Relaxed surfaces of Mg2VO5 (Pnnm)

Miller indices refer to the conventional cell with roughly a = 8.4 Å, b = 8.5 Å, c = 6.1 Å. A slab's termination, or an adsorbate's site, needn't be the most stable one. Unless it was free, the lattice is the bulk crystal's, which may come from another functional.

A (101) slab with H added as an adsorbate (1 H, 16 Mg, 40 O and 8 V atoms, net moment 7 μB), relaxed in r2SCAN+U with the first 22 atoms held:
65
Lattice="8.3142 0 0 0 10.3793 0 0 0 23.9686" pbc="T T F"
O 0.955 4.367 6.137
O 3.196 9.557 6.139
O 1.33 1.324 6.255
O 2.818 6.514 6.255
Mg 0.187 2.74 7.037
Mg 3.962 7.928 7.039
V 2.159 0.115 7.068
V 1.987 5.307 7.068
O 7.068 4.098 7.696
O 3.243 4.254 7.706
O 5.393 9.288 7.7
O 0.903 9.44 7.702
Mg 5.155 4.653 7.804
Mg 7.306 9.842 7.805
O 7.234 1.377 8.133
O 5.229 6.569 8.131
O 3.095 0.771 8.401
O 1.047 5.963 8.398
O 1.199 3.134 8.735
O 2.946 8.323 8.735
O 5.114 3.023 8.893
O 7.347 8.217 8.9
Mg 3.108 2.656 8.945
Mg 1.036 7.846 8.967
V 6.323 1.985 9.484
Mg 8.304 4.572 9.47
V 6.139 7.178 9.485
Mg 4.147 9.765 9.473
O 5.454 0.76 10.293
O 6.994 5.947 10.297
O 7.329 2.928 10.491
O 5.129 8.131 10.482
O 3.155 2.77 10.962
O 0.991 7.932 11
O 1.261 4.917 11.162
O 2.869 10.118 11.192
Mg 4.199 1.112 12.01
V 2.13 3.693 11.968
Mg 8.31 6.288 12.006
V 2.002 8.888 11.996
H 4.963 3.416 12.061
Mg 5.216 8.23 12.515
O 0.966 2.615 12.56
O 5.317 2.708 12.612
Mg 7.283 2.959 12.562
O 3.215 7.86 12.589
O 7.118 7.728 12.743
O 7.286 4.875 13.079
O 5.279 10.123 13.054
O 3.065 4.308 13.3
O 1.092 9.485 13.355
Mg 1.054 1.02 13.7
Mg 3.166 6.217 13.656
O 5.09 6.593 13.732
O 7.469 1.412 13.85
O 2.97 1.577 13.76
O 1.252 6.766 13.772
V 6.192 0.361 14.425
Mg 4.391 2.927 14.406
V 6.341 5.547 14.396
Mg 8.133 8.118 14.442
O 5.498 4.347 15.209
O 6.968 9.502 15.245
O 5.127 1.304 15.321
O 7.367 6.486 15.334

A (101) slab with H added as an adsorbate (1 H, 16 Mg, 40 O and 8 V atoms, net moment 7 μB), relaxed in r2SCAN+U with the first 22 atoms held:
65
Lattice="8.3142 0 0 0 10.3793 0 0 0 23.9686" pbc="T T F"
O 0.955 4.367 6.137
O 3.196 9.557 6.139
O 1.33 1.324 6.255
O 2.818 6.514 6.255
Mg 0.187 2.74 7.037
Mg 3.962 7.928 7.039
V 2.159 0.115 7.068
V 1.987 5.307 7.068
O 7.068 4.098 7.696
O 3.243 4.254 7.706
O 5.393 9.288 7.7
O 0.903 9.44 7.702
Mg 5.155 4.653 7.804
Mg 7.306 9.842 7.805
O 7.234 1.377 8.133
O 5.229 6.569 8.131
O 3.095 0.771 8.401
O 1.047 5.963 8.398
O 1.199 3.134 8.735
O 2.946 8.323 8.735
O 5.114 3.023 8.893
O 7.347 8.217 8.9
Mg 3.11 2.655 8.957
Mg 1.034 7.846 8.966
V 6.319 1.987 9.485
Mg 8.309 4.576 9.469
V 6.143 7.176 9.484
Mg 4.147 9.767 9.469
O 5.452 0.763 10.294
O 7.003 5.949 10.301
O 7.325 2.944 10.485
O 5.137 8.137 10.474
O 3.169 2.742 10.985
O 0.964 7.922 10.997
O 1.283 4.923 11.179
O 2.827 10.135 11.165
Mg 4.148 1.11 11.997
V 2.156 3.693 11.98
Mg 8.297 6.288 12.008
V 1.985 8.89 11.974
Mg 7.26 3.032 12.519
O 3.206 7.865 12.521
Mg 5.195 8.216 12.503
O 0.952 2.657 12.578
O 5.348 2.552 12.74
O 7.107 7.728 12.749
O 7.242 4.912 13.122
O 5.207 10.101 13.062
O 3.069 4.31 13.322
O 1.08 9.466 13.351
Mg 0.991 1.009 13.648
Mg 3.099 6.25 13.608
O 5.017 6.617 13.747
O 7.397 1.426 13.758
O 2.898 1.579 13.766
O 1.187 6.61 13.895
V 6.142 0.374 14.396
Mg 4.318 2.939 14.43
V 6.245 5.569 14.422
H 0.731 5.938 14.423
Mg 8.121 8.124 14.437
O 5.42 4.362 15.239
O 6.976 9.547 15.209
O 5.104 1.313 15.323
O 7.259 6.513 15.365

A (101) slab (16 Mg, 40 O and 8 V atoms, net moment 8 μB), relaxed in r2SCAN+U with the first 22 atoms held:
64
Lattice="8.3142 0 0 0 10.3793 0 0 0 23.9686" pbc="T T F"
O 0.955 4.367 6.137
O 3.196 9.557 6.139
O 1.33 1.324 6.255
O 2.818 6.514 6.255
Mg 0.187 2.74 7.037
Mg 3.962 7.928 7.039
V 2.159 0.115 7.068
V 1.987 5.307 7.068
O 7.068 4.098 7.696
O 3.243 4.254 7.706
O 5.393 9.288 7.7
O 0.903 9.44 7.702
Mg 5.155 4.653 7.804
Mg 7.306 9.842 7.805
O 7.234 1.377 8.133
O 5.229 6.569 8.131
O 3.095 0.771 8.401
O 1.047 5.963 8.398
O 1.199 3.134 8.735
O 2.946 8.323 8.735
O 5.114 3.023 8.893
O 7.347 8.217 8.9
Mg 3.111 2.657 8.96
Mg 1.035 7.846 8.961
V 6.319 1.986 9.484
Mg 8.31 4.575 9.468
V 6.141 7.177 9.485
Mg 4.148 9.764 9.47
O 5.453 0.762 10.294
O 7.007 5.952 10.294
O 7.329 2.942 10.479
O 5.128 8.13 10.48
O 3.176 2.746 10.989
O 0.974 7.932 10.991
O 1.297 4.924 11.175
O 2.848 10.114 11.177
Mg 4.153 1.111 12.002
V 2.163 3.699 11.984
Mg 8.308 6.3 12.003
V 1.984 8.887 11.987
Mg 7.268 3.03 12.509
Mg 5.194 8.219 12.509
O 0.957 2.658 12.568
O 3.191 7.852 12.574
O 5.357 2.552 12.736
O 7.104 7.741 12.735
O 7.261 4.913 13.075
O 5.205 10.103 13.07
O 3.074 4.306 13.339
O 1.07 9.494 13.34
Mg 0.997 1.031 13.662
Mg 3.15 6.221 13.663
O 7.4 1.432 13.762
O 2.91 1.586 13.771
O 5.062 6.619 13.758
O 1.237 6.775 13.772
V 6.145 0.38 14.401
Mg 4.341 2.948 14.431
V 6.316 5.569 14.403
Mg 8.117 8.134 14.434
O 5.484 4.363 15.216
O 6.975 9.552 15.215
O 5.111 1.32 15.33
O 7.344 6.511 15.335
